Relaxed structures from a DFT study of the fcc Rh(111) / FeB-type TiSi(010) junction

They can include metastable forms and reference structures, such as a clean host or a free molecule. Learned potentials proposed many of the starting structures, and made any amorphous part.

The stack (Rh75Si43Ti43), relaxed in r2SCAN under constraints:
161
Lattice="8.1308 0 0 1.1267 11.7575 0 0 0 36" pbc="T T F"
Rh 2.73 1.573 6.5
Rh 5.44 1.573 6.5
Rh 8.15 1.573 6.5
Rh 1.329 3.925 6.5
Rh 4.039 3.925 6.5
Rh 6.75 3.925 6.5
Rh 2.638 6.276 6.5
Rh 5.349 6.276 6.5
Rh 8.059 6.276 6.5
Rh 1.238 8.628 6.5
Rh 3.948 8.628 6.5
Rh 6.658 8.628 6.5
Rh 2.547 10.979 6.5
Rh 5.257 10.979 6.5
Rh 7.968 10.979 6.5
Rh 1.38 0.788 8.683
Rh 4.09 0.788 8.683
Rh 6.8 0.788 8.683
Rh 2.689 3.14 8.683
Rh 5.4 3.14 8.683
Rh 8.11 3.14 8.683
Rh 1.289 5.491 8.683
Rh 3.999 5.491 8.683
Rh 6.709 5.491 8.683
Rh 2.598 7.843 8.683
Rh 5.308 7.843 8.683
Rh 8.019 7.843 8.683
Rh 1.197 10.194 8.683
Rh 3.907 10.194 8.683
Rh 6.618 10.194 8.683
Rh 0.029 0.017 10.814
Rh 2.739 0 10.824
Rh 5.444 0.007 10.826
Rh 1.348 2.353 10.835
Rh 4.045 2.369 10.845
Rh 6.761 2.365 10.83
Rh 2.649 4.71 10.848
Rh 5.348 4.712 10.841
Rh 8.077 4.703 10.831
Rh 6.663 7.048 10.84
Rh 1.262 7.055 10.841
Rh 3.958 7.05 10.838
Rh 2.565 9.402 10.829
Rh 5.267 9.402 10.827
Rh 7.991 9.408 10.832
Rh 2.717 1.559 13.037
Rh 5.412 1.58 12.993
Rh 8.129 1.585 13.017
Rh 1.302 3.901 13.045
Rh 6.733 3.933 13.007
Rh 8.055 6.268 12.989
Rh 1.231 8.636 13.04
Rh 3.925 8.601 13.02
Rh 6.648 8.621 12.978
Rh 2.474 10.998 12.962
Rh 5.213 10.967 12.997
Rh 7.937 10.991 12.989
Rh 3.98 3.933 13.05
Rh 2.622 6.271 13.058
Rh 5.303 6.277 13.06
Rh 3.754 10.141 15.121
Rh 1.407 0.721 15.239
Rh 6.785 0.776 15.21
Rh 5.363 3.237 15.179
Rh 1.333 5.409 15.248
Rh 6.67 5.506 15.198
Rh 8.063 7.823 15.189
Rh 6.633 10.199 15.17
Rh 4.076 0.73 15.283
Rh 5.276 7.86 15.29
Rh 2.643 3.056 15.376
Rh 8.051 3.184 15.366
Rh 1.129 10.185 15.414
Rh 2.607 7.773 15.454
Rh 4.038 5.5 15.613
Si 5.488 1.809 16.939
Si 8.196 1.521 17.01
Si 8.053 6.252 16.957
Si 6.841 8.638 16.965
Ti 4.908 10.237 17.071
Si 3.823 3.589 17.315
Si 2.341 6.095 17.332
Si 2.264 10.976 17.312
Ti 2.92 1.044 17.521
Ti 6.179 4.534 17.481
Ti 7.581 11.275 17.493
Ti 1.232 3.772 17.579
Ti 4.392 7.604 17.592
Ti 1.252 8.57 17.564
Si 5.885 6.437 19.282
Si 5.623 11.455 19.254
Ti 0.549 1.119 19.407
Ti 5.3 2.21 19.377
Si 2.668 2.639 19.4
Si 7.586 3.566 19.356
Ti 3.644 5.098 19.364
Ti 8.524 6.036 19.395
Si 2.614 7.53 19.401
Ti 6.682 9.017 19.407
Ti 3.422 9.985 19.441
Si 8.944 10.359 19.382
Ti 3.088 0.806 21.182
Si 7.164 2.175 21.187
Si 3.991 3.351 21.216
Ti 1.276 3.7 21.221
Ti 6.168 4.705 21.201
Si 2.166 6.093 21.219
Si 7.104 7.222 21.173
Ti 4.423 7.595 21.195
Ti 1.137 8.61 21.213
Si 5.228 10.049 21.197
Si 2.065 11.152 21.222
Ti 7.469 11.515 21.164
Ti 0.52 1.153 23.02
Ti 5.374 2.161 23.015
Si 2.677 2.539 23.033
Si 7.616 3.657 23.032
Ti 3.622 5.075 23.039
Ti 8.472 6.073 23.019
Si 5.782 6.458 23.026
Si 2.598 7.578 23.033
Ti 6.7 8.986 23.012
Ti 3.428 9.995 23.034
Si 8.849 10.38 23.028
Si 5.674 11.501 23.02
Ti 3.076 0.787 24.859
Si 7.189 2.189 24.859
Si 4.01 3.317 24.859
Ti 1.303 3.696 24.859
Ti 6.162 4.706 24.859
Si 2.144 6.109 24.859
Si 7.095 7.236 24.859
Ti 4.389 7.615 24.859
Ti 1.117 8.625 24.859
Si 5.23 10.028 24.859
Si 2.05 11.155 24.859
Ti 7.475 11.534 24.859
Ti 0.527 1.149 26.688
Ti 5.386 2.159 26.688
Si 2.679 2.538 26.688
Si 7.63 3.665 26.688
Ti 3.612 5.068 26.688
Ti 8.471 6.078 26.688
Si 5.765 6.457 26.688
Si 2.585 7.585 26.688
Ti 6.698 8.987 26.688
Ti 3.426 9.998 26.688
Si 8.851 10.377 26.688
Si 5.671 11.504 26.688
Ti 3.076 0.787 28.517
Si 7.189 2.189 28.517
Si 4.01 3.317 28.517
Ti 1.303 3.696 28.517
Ti 6.162 4.706 28.517
Si 2.144 6.109 28.517
Si 7.095 7.236 28.517
Ti 4.389 7.615 28.517
Ti 1.117 8.625 28.517
Si 5.23 10.028 28.517
Si 2.05 11.155 28.517
Ti 7.475 11.534 28.517

The stack (Rh75Si43Ti43), relaxed in r2SCAN under constraints:
161
Lattice="8.1308 0 0 1.1267 11.7575 0 0 0 36" pbc="T T F"
Rh 2.73 1.573 6.5
Rh 5.44 1.573 6.5
Rh 8.15 1.573 6.5
Rh 1.329 3.925 6.5
Rh 4.039 3.925 6.5
Rh 6.75 3.925 6.5
Rh 2.638 6.276 6.5
Rh 5.349 6.276 6.5
Rh 8.059 6.276 6.5
Rh 1.238 8.628 6.5
Rh 3.948 8.628 6.5
Rh 6.658 8.628 6.5
Rh 2.547 10.979 6.5
Rh 5.257 10.979 6.5
Rh 7.968 10.979 6.5
Rh 1.38 0.788 8.683
Rh 4.09 0.788 8.683
Rh 6.8 0.788 8.683
Rh 2.689 3.14 8.683
Rh 5.4 3.14 8.683
Rh 8.11 3.14 8.683
Rh 1.289 5.491 8.683
Rh 3.999 5.491 8.683
Rh 6.709 5.491 8.683
Rh 2.598 7.843 8.683
Rh 5.308 7.843 8.683
Rh 8.019 7.843 8.683
Rh 1.197 10.194 8.683
Rh 3.907 10.194 8.683
Rh 6.618 10.194 8.683
Rh 2.74 0.002 10.847
Rh 4.052 2.344 10.822
Rh 6.762 2.339 10.821
Rh 1.343 2.352 10.831
Rh 2.656 4.708 10.822
Rh 5.364 4.71 10.823
Rh 8.078 4.703 10.82
Rh 1.246 7.059 10.837
Rh 3.959 7.062 10.842
Rh 6.662 7.061 10.826
Rh 5.259 9.415 10.836
Rh 7.983 9.397 10.829
Rh 1.167 11.75 10.834
Rh 6.583 11.752 10.833
Rh 2.56 9.408 10.857
Rh 5.4 1.548 13.016
Rh 2.675 1.583 13.035
Rh 8.121 1.565 12.991
Rh 1.315 3.933 12.989
Rh 4.062 3.904 12.96
Rh 6.709 3.909 12.985
Rh 2.612 6.305 13.021
Rh 5.297 6.261 13.039
Rh 8.008 6.281 12.972
Rh 6.597 8.629 12.981
Rh 7.927 10.962 13
Rh 1.239 8.627 13.067
Rh 3.9 8.631 13.06
Rh 2.564 10.945 13.058
Rh 5.231 11.009 13.05
Rh 2.767 4.759 15.113
Rh 3.986 2.422 15.244
Rh 6.74 2.367 15.211
Rh 8.02 4.704 15.166
Rh 6.589 7.079 15.191
Rh 7.985 9.393 15.196
Rh 1.167 11.659 15.176
Rh 1.319 2.419 15.29
Rh 1.251 7.041 15.301
Rh 5.186 9.494 15.257
Rh 2.755 0.092 15.4
Rh 5.395 4.717 15.428
Rh 6.609 11.709 15.382
Rh 3.916 7.129 15.476
Rh 2.483 9.403 15.659
Si 8.032 1.327 16.934
Si 5.325 1.624 17.009
Si 7.81 6.257 16.961
Si 6.6 8.647 16.953
Ti 1.622 4.667 17.064
Si 4.254 3.922 17.314
Si 4.187 8.8 17.344
Si 2.696 11.318 17.329
Ti 2.471 2.097 17.516
Ti 7.073 3.623 17.485
Ti 8.473 10.364 17.475
Ti 5.267 6.327 17.561
Ti 2.122 7.301 17.597
Ti 5.292 11.126 17.577
Si 0.898 3.447 19.25
Si 8.766 8.466 19.287
Si 2.728 0.504 19.4
Ti 0.095 0.934 19.375
Ti 4.849 2.023 19.407
Si 5.711 4.539 19.382
Ti 3.102 4.913 19.442
Ti 7.972 5.885 19.405
Si 3.906 7.368 19.404
Ti 6.129 8.863 19.394
Ti 2.877 9.8 19.37
Si 7.069 11.332 19.356
Si 6.362 0.966 21.187
Ti 2.307 2.337 21.181
Ti 7.184 3.384 21.164
Si 4.459 3.747 21.222
Si 1.293 4.851 21.196
Ti 5.385 6.288 21.213
Ti 2.098 7.304 21.198
Si 7.547 7.677 21.175
Si 4.358 8.807 21.221
Ti 8.484 10.195 21.204
Ti 5.246 11.2 21.222
Si 2.53 11.55 21.217
Si 2.718 0.604 23.033
Ti 8.151 0.982 23.016
Ti 4.875 1.989 23.021
Si 0.848 3.399 23.021
Si 5.804 4.52 23.028
Ti 3.094 4.905 23.033
Ti 7.953 5.913 23.013
Si 3.924 7.322 23.034
Si 8.871 8.442 23.028
Ti 6.18 8.826 23.021
Ti 2.899 9.825 23.04
Si 7.036 11.243 23.034
Si 6.336 0.953 24.86
Ti 2.319 2.355 24.86
Ti 7.178 3.366 24.86
Si 4.471 3.745 24.86
Si 1.292 4.872 24.86
Ti 5.404 6.275 24.86
Ti 2.133 7.285 24.86
Si 7.557 7.664 24.86
Si 4.377 8.791 24.86
Ti 8.49 10.194 24.86
Ti 5.219 11.204 24.86
Si 2.512 11.583 24.86
Si 2.716 0.604 26.689
Ti 8.14 0.983 26.689
Ti 4.868 1.993 26.689
Si 0.85 3.396 26.689
Si 5.802 4.523 26.689
Ti 3.095 4.902 26.689
Ti 7.954 5.912 26.689
Si 3.936 7.315 26.689
Si 8.887 8.442 26.689
Ti 6.181 8.821 26.689
Ti 2.909 9.832 26.689
Si 7.022 11.234 26.689
Si 6.336 0.953 28.518
Ti 2.319 2.355 28.518
Ti 7.178 3.366 28.518
Si 4.471 3.745 28.518
Si 1.292 4.872 28.518
Ti 5.404 6.275 28.518
Ti 2.133 7.285 28.518
Si 7.557 7.664 28.518
Si 4.377 8.791 28.518
Ti 8.49 10.194 28.518
Ti 5.219 11.204 28.518
Si 2.512 11.583 28.518

The stack (Rh75Si42Ti42), relaxed in r2SCAN under constraints:
159
Lattice="8.1308 0 0 1.1267 11.7575 0 0 0 36" pbc="T T F"
Rh 2.73 1.573 6.5
Rh 5.44 1.573 6.5
Rh 8.15 1.573 6.5
Rh 1.329 3.925 6.5
Rh 4.039 3.925 6.5
Rh 6.75 3.925 6.5
Rh 2.638 6.276 6.5
Rh 5.349 6.276 6.5
Rh 8.059 6.276 6.5
Rh 1.238 8.628 6.5
Rh 3.948 8.628 6.5
Rh 6.658 8.628 6.5
Rh 2.547 10.979 6.5
Rh 5.257 10.979 6.5
Rh 7.968 10.979 6.5
Rh 1.38 0.788 8.683
Rh 4.09 0.788 8.683
Rh 6.8 0.788 8.683
Rh 2.689 3.14 8.683
Rh 5.4 3.14 8.683
Rh 8.11 3.14 8.683
Rh 1.289 5.491 8.683
Rh 3.999 5.491 8.683
Rh 6.709 5.491 8.683
Rh 2.598 7.843 8.683
Rh 5.308 7.843 8.683
Rh 8.019 7.843 8.683
Rh 1.197 10.194 8.683
Rh 3.907 10.194 8.683
Rh 6.618 10.194 8.683
Rh 0.038 0.006 10.825
Rh 5.446 0.001 10.827
Rh 1.352 2.355 10.83
Rh 4.051 2.361 10.846
Rh 6.759 2.363 10.821
Rh 2.664 4.709 10.849
Rh 5.356 4.712 10.844
Rh 8.07 4.703 10.826
Rh 1.262 7.06 10.828
Rh 6.656 7.055 10.824
Rh 5.262 9.408 10.839
Rh 7.987 9.413 10.822
Rh 3.868 11.751 10.841
Rh 3.956 7.062 10.86
Rh 2.568 9.418 10.856
Rh 2.707 1.556 13.018
Rh 5.421 1.583 12.98
Rh 8.145 1.579 12.981
Rh 1.317 3.908 12.996
Rh 6.716 3.949 13.014
Rh 5.298 6.272 13.044
Rh 8.052 6.276 12.955
Rh 1.231 8.636 13.01
Rh 6.64 8.636 12.964
Rh 5.214 10.969 13.028
Rh 7.948 10.979 12.977
Rh 4.026 3.931 13.085
Rh 2.62 6.259 13.066
Rh 3.918 8.63 13.091
Rh 2.539 10.967 13.083
Rh 6.748 0.809 15.148
Rh 7.976 7.828 15.138
Rh 4.109 0.725 15.22
Rh 2.639 3.048 15.244
Rh 8.051 3.142 15.224
Rh 1.198 5.432 15.167
Rh 6.674 5.542 15.211
Rh 5.303 7.831 15.245
Rh 6.547 10.181 15.181
Rh 1.309 0.78 15.256
Rh 5.377 3.109 15.306
Rh 2.542 7.768 15.314
Rh 1.057 10.195 15.261
Rh 3.752 10.159 15.622
Rh 3.942 5.438 15.679
Si 6.968 7.225 17.147
Si 7.148 2.17 17.153
Si 3.927 3.365 17.172
Si 2.104 6.19 17.173
Si 5.405 9.968 17.208
Si 2.013 11.151 17.166
Ti 3.026 0.821 17.293
Ti 1.259 3.698 17.305
Ti 1.068 8.624 17.326
Ti 7.479 11.474 17.315
Ti 6.13 4.697 17.352
Ti 4.287 7.65 17.386
Ti 0.502 1.154 19.104
Ti 5.342 2.197 19.092
Si 2.671 2.572 19.115
Si 7.608 3.643 19.118
Ti 3.566 5.102 19.092
Ti 8.431 6.101 19.123
Si 5.76 6.483 19.132
Ti 3.408 10.015 19.078
Si 8.87 10.388 19.131
Si 5.64 11.506 19.098
Si 2.521 7.586 19.159
Ti 6.686 8.997 19.189
Si 7.15 2.193 20.941
Si 3.975 3.343 20.943
Si 5.183 10.05 20.949
Si 2.035 11.167 20.947
Ti 3.056 0.807 20.957
Ti 1.271 3.695 20.971
Ti 6.138 4.711 20.961
Si 2.106 6.108 20.958
Si 7.066 7.235 20.971
Ti 4.357 7.622 20.969
Ti 1.084 8.631 20.985
Ti 7.446 11.532 20.953
Ti 0.502 1.163 22.775
Ti 5.35 2.169 22.774
Si 2.658 2.552 22.783
Si 7.596 3.663 22.784
Ti 3.584 5.082 22.781
Ti 8.438 6.078 22.786
Si 5.738 6.466 22.789
Si 2.553 7.585 22.789
Ti 6.669 9.003 22.777
Ti 3.393 10.002 22.784
Si 8.828 10.396 22.785
Si 5.64 11.51 22.782
Ti 3.046 0.797 24.615
Si 7.159 2.2 24.615
Si 3.979 3.327 24.615
Ti 1.273 3.706 24.615
Ti 6.132 4.716 24.615
Si 2.114 6.119 24.615
Si 7.065 7.246 24.615
Ti 4.358 7.625 24.615
Ti 1.087 8.635 24.615
Si 5.199 10.038 24.615
Si 2.02 11.165 24.615
Ti 7.444 11.544 24.615
Ti 0.496 1.159 26.444
Ti 5.355 2.169 26.444
Si 2.649 2.548 26.444
Si 7.6 3.676 26.444
Ti 3.582 5.078 26.444
Ti 8.441 6.089 26.444
Si 5.734 6.468 26.444
Si 2.555 7.595 26.444
Ti 6.668 8.997 26.444
Ti 3.396 10.008 26.444
Si 8.82 10.387 26.444
Si 5.641 11.514 26.444
Ti 3.046 0.797 28.273
Si 7.159 2.2 28.273
Si 3.979 3.327 28.273
Ti 1.273 3.706 28.273
Ti 6.132 4.716 28.273
Si 2.114 6.119 28.273
Si 7.065 7.246 28.273
Ti 4.358 7.625 28.273
Ti 1.087 8.635 28.273
Si 5.199 10.038 28.273
Si 2.02 11.165 28.273
Ti 7.444 11.544 28.273

The stack (Rh75Si42Ti42), relaxed in r2SCAN under constraints:
159
Lattice="8.1308 0 0 1.1267 11.7575 0 0 0 36" pbc="T T F"
Rh 2.73 1.573 6.5
Rh 5.44 1.573 6.5
Rh 8.15 1.573 6.5
Rh 1.329 3.925 6.5
Rh 4.039 3.925 6.5
Rh 6.75 3.925 6.5
Rh 2.638 6.276 6.5
Rh 5.349 6.276 6.5
Rh 8.059 6.276 6.5
Rh 1.238 8.628 6.5
Rh 3.948 8.628 6.5
Rh 6.658 8.628 6.5
Rh 2.547 10.979 6.5
Rh 5.257 10.979 6.5
Rh 7.968 10.979 6.5
Rh 1.38 0.788 8.683
Rh 4.09 0.788 8.683
Rh 6.8 0.788 8.683
Rh 2.689 3.14 8.683
Rh 5.4 3.14 8.683
Rh 8.11 3.14 8.683
Rh 1.289 5.491 8.683
Rh 3.999 5.491 8.683
Rh 6.709 5.491 8.683
Rh 2.598 7.843 8.683
Rh 5.308 7.843 8.683
Rh 8.019 7.843 8.683
Rh 1.197 10.194 8.683
Rh 3.907 10.194 8.683
Rh 6.618 10.194 8.683
Rh 0.037 0.008 10.832
Rh 2.729 0.006 10.83
Rh 5.442 0.003 10.827
Rh 1.351 2.35 10.83
Rh 6.759 2.359 10.826
Rh 5.352 4.704 10.839
Rh 8.073 4.698 10.826
Rh 1.262 7.058 10.832
Rh 3.955 7.065 10.844
Rh 6.656 7.053 10.825
Rh 5.252 9.418 10.829
Rh 7.985 9.415 10.821
Rh 4.049 2.36 10.85
Rh 2.666 4.705 10.853
Rh 2.564 9.418 10.854
Rh 6.624 8.631 12.942
Rh 2.703 1.558 13.029
Rh 5.424 1.576 12.989
Rh 8.147 1.58 13.005
Rh 1.311 3.902 13.004
Rh 6.723 3.928 13.003
Rh 2.621 6.273 13.049
Rh 5.295 6.27 13.034
Rh 8.047 6.273 12.962
Rh 1.219 8.637 13.017
Rh 5.183 10.978 13.017
Rh 7.954 10.975 12.977
Rh 4.026 3.927 13.096
Rh 3.903 8.641 13.074
Rh 2.529 10.971 13.081
Rh 6.55 10.261 15.106
Rh 4.109 0.723 15.228
Rh 6.761 0.807 15.179
Rh 1.293 5.417 15.184
Rh 6.65 5.491 15.155
Rh 5.265 7.833 15.181
Rh 7.989 7.87 15.153
Rh 1.35 0.756 15.292
Rh 2.659 3.05 15.275
Rh 5.399 3.101 15.33
Rh 8.074 3.138 15.271
Rh 1.11 10.193 15.302
Rh 2.578 7.787 15.354
Rh 4.026 5.451 15.681
Rh 3.849 10.146 15.811
Si 7.996 6.337 16.877
Si 6.626 8.832 16.871
Si 7.199 2.102 17.193
Si 3.947 3.356 17.206
Si 2.281 6.151 17.229
Si 2.071 11.129 17.213
Ti 3.071 0.805 17.331
Ti 7.422 11.371 17.313
Ti 1.283 3.698 17.37
Ti 6.153 4.635 17.412
Ti 4.339 7.725 17.411
Ti 1.175 8.621 17.417
Ti 5.385 2.178 19.141
Ti 3.669 5.1 19.145
Si 5.884 6.522 19.126
Si 5.677 11.468 19.149
Ti 0.562 1.148 19.17
Si 2.727 2.562 19.163
Si 7.647 3.599 19.183
Si 2.621 7.584 19.233
Ti 3.457 10.033 19.15
Si 8.945 10.419 19.184
Ti 8.543 6.044 19.257
Ti 6.783 9.028 19.315
Ti 3.119 0.806 21.013
Si 7.201 2.182 21.003
Si 4.035 3.337 20.997
Ti 1.332 3.687 21.024
Ti 6.194 4.714 21.003
Si 2.215 6.097 21.034
Si 7.134 7.221 21.022
Ti 4.444 7.619 21.017
Ti 1.157 8.629 21.036
Si 5.239 10.059 21.014
Si 2.1 11.166 21.012
Ti 7.504 11.534 21.017
Ti 0.565 1.161 22.834
Ti 5.412 2.171 22.833
Si 2.722 2.551 22.842
Si 7.658 3.663 22.837
Ti 3.662 5.076 22.846
Ti 8.511 6.075 22.836
Si 5.808 6.463 22.848
Si 2.628 7.586 22.848
Ti 6.735 9 22.826
Ti 3.459 10.003 22.848
Si 8.893 10.392 22.843
Si 5.703 11.514 22.846
Ti 3.112 0.795 24.672
Si 7.225 2.198 24.672
Si 4.046 3.325 24.672
Ti 1.339 3.704 24.672
Ti 6.198 4.714 24.672
Si 2.18 6.117 24.672
Si 7.132 7.244 24.672
Ti 4.425 7.623 24.672
Ti 1.153 8.634 24.672
Si 5.266 10.036 24.672
Si 2.087 11.163 24.672
Ti 7.511 11.542 24.672
Ti 0.563 1.157 26.501
Ti 5.422 2.168 26.501
Si 2.715 2.547 26.501
Si 7.667 3.674 26.501
Ti 3.649 5.077 26.501
Ti 8.508 6.087 26.501
Si 5.801 6.466 26.501
Si 2.622 7.593 26.501
Ti 6.735 8.996 26.501
Ti 3.463 10.006 26.501
Si 8.887 10.385 26.501
Si 5.707 11.512 26.501
Ti 3.112 0.795 28.331
Si 7.225 2.198 28.331
Si 4.046 3.325 28.331
Ti 1.339 3.704 28.331
Ti 6.198 4.714 28.331
Si 2.18 6.117 28.331
Si 7.132 7.244 28.331
Ti 4.425 7.623 28.331
Ti 1.153 8.634 28.331
Si 5.266 10.036 28.331
Si 2.087 11.163 28.331
Ti 7.511 11.542 28.331

The stack (Rh72Si42Ti42), relaxed in r2SCAN under constraints:
156
Lattice="8.1308 0 0 1.1267 11.7575 0 0 0 36" pbc="T T F"
Rh 2.73 1.573 6.5
Rh 5.44 1.573 6.5
Rh 8.15 1.573 6.5
Rh 1.329 3.925 6.5
Rh 4.039 3.925 6.5
Rh 6.75 3.925 6.5
Rh 2.638 6.276 6.5
Rh 5.349 6.276 6.5
Rh 8.059 6.276 6.5
Rh 1.238 8.628 6.5
Rh 3.948 8.628 6.5
Rh 6.658 8.628 6.5
Rh 2.547 10.979 6.5
Rh 5.257 10.979 6.5
Rh 7.968 10.979 6.5
Rh 1.38 0.788 8.683
Rh 4.09 0.788 8.683
Rh 6.8 0.788 8.683
Rh 2.689 3.14 8.683
Rh 5.4 3.14 8.683
Rh 8.11 3.14 8.683
Rh 1.289 5.491 8.683
Rh 3.999 5.491 8.683
Rh 6.709 5.491 8.683
Rh 2.598 7.843 8.683
Rh 5.308 7.843 8.683
Rh 8.019 7.843 8.683
Rh 1.197 10.194 8.683
Rh 3.907 10.194 8.683
Rh 6.618 10.194 8.683
Rh 0.024 0.01 10.835
Rh 2.719 0.005 10.834
Rh 4.041 2.349 10.832
Rh 6.761 2.345 10.841
Rh 5.369 4.709 10.813
Rh 8.074 4.706 10.819
Rh 3.936 7.06 10.841
Rh 6.65 7.071 10.809
Rh 5.259 9.402 10.833
Rh 8.006 9.385 10.838
Rh 6.585 11.754 10.796
Rh 1.333 2.351 10.859
Rh 2.649 4.704 10.853
Rh 1.252 7.048 10.854
Rh 2.552 9.409 10.878
Rh 7.915 6.25 12.944
Rh 5.348 1.499 12.968
Rh 2.677 1.601 13.046
Rh 1.208 3.921 13.02
Rh 4.114 3.874 12.975
Rh 6.728 3.956 13.034
Rh 5.256 6.244 13.004
Rh 6.628 8.655 12.99
Rh 7.85 10.926 12.962
Rh 5.218 11.014 12.958
Rh 8.124 1.567 13.105
Rh 2.664 6.208 13.084
Rh 1.196 8.606 13.127
Rh 3.896 8.622 13.055
Rh 2.495 10.973 13.057
Rh 6.274 2.501 15.074
Rh 2.761 3.713 15.051
Rh 1.033 6.608 15.062
Rh 6.102 7.403 15.108
Rh 4.195 10.24 15.107
Rh 9.003 11.541 15.077
Rh 5.182 0.171 15.501
Rh 4.983 4.966 15.516
Rh 1.929 1.101 15.566
Rh 8.307 4.169 15.592
Rh 3.318 7.862 15.571
Rh 8.099 9.026 15.582
Ti 4.297 2.469 16.747
Ti 2.332 10.337 16.77
Si 3.413 0.008 16.934
Ti 7.577 1.474 16.911
Si 1.592 2.905 16.938
Ti 2.507 5.388 16.858
Ti 7.425 6.374 16.919
Ti 5.635 9.247 16.86
Si 7.737 10.789 16.948
Si 6.473 3.949 16.955
Si 4.739 6.751 16.956
Si 1.466 7.906 16.958
Ti 5.241 0.09 18.801
Ti 1.988 1.099 18.785
Si 6.062 2.505 18.792
Si 2.925 3.618 18.774
Ti 8.331 4.005 18.803
Ti 5.071 5.013 18.819
Si 1.061 6.428 18.809
Si 6.007 7.542 18.811
Ti 3.309 7.908 18.794
Ti 8.158 8.948 18.798
Si 4.121 10.33 18.778
Si 9.095 11.457 18.793
Si 3.443 0.051 20.625
Ti 7.565 1.465 20.635
Si 1.588 2.848 20.623
Si 6.537 3.971 20.636
Ti 2.528 5.38 20.64
Si 4.674 6.767 20.638
Si 1.499 7.898 20.631
Ti 5.606 9.305 20.641
Ti 2.329 10.304 20.649
Si 7.756 10.692 20.628
Ti 4.283 2.461 20.651
Ti 7.378 6.383 20.65
Ti 5.253 0.092 22.459
Ti 1.976 1.094 22.458
Si 6.098 2.503 22.462
Si 2.908 3.623 22.462
Ti 8.343 4.009 22.46
Ti 5.063 5.011 22.463
Si 1.056 6.424 22.462
Si 5.997 7.546 22.464
Ti 3.299 7.932 22.463
Ti 8.15 8.934 22.458
Si 4.138 10.345 22.462
Si 9.079 11.465 22.46
Si 3.451 0.057 24.292
Ti 7.564 1.459 24.292
Ti 4.292 2.47 24.292
Si 1.585 2.849 24.292
Si 6.537 3.976 24.292
Ti 2.519 5.379 24.292
Ti 7.378 6.389 24.292
Si 4.671 6.768 24.292
Si 1.492 7.895 24.292
Ti 5.605 9.298 24.292
Ti 2.333 10.308 24.292
Si 7.757 10.687 24.292
Ti 5.254 0.087 26.122
Ti 1.983 1.097 26.122
Si 6.095 2.5 26.122
Si 2.916 3.627 26.122
Ti 8.34 4.006 26.122
Ti 5.068 5.016 26.122
Si 1.05 6.419 26.122
Si 6.002 7.546 26.122
Ti 3.295 7.925 26.122
Ti 8.154 8.936 26.122
Si 4.136 10.338 26.122
Si 9.088 11.465 26.122
Si 3.451 0.057 27.951
Ti 7.564 1.459 27.951
Ti 4.292 2.47 27.951
Si 1.585 2.849 27.951
Si 6.537 3.976 27.951
Ti 2.519 5.379 27.951
Ti 7.378 6.389 27.951
Si 4.671 6.768 27.951
Si 1.492 7.895 27.951
Ti 5.605 9.298 27.951
Ti 2.333 10.308 27.951
Si 7.757 10.687 27.951
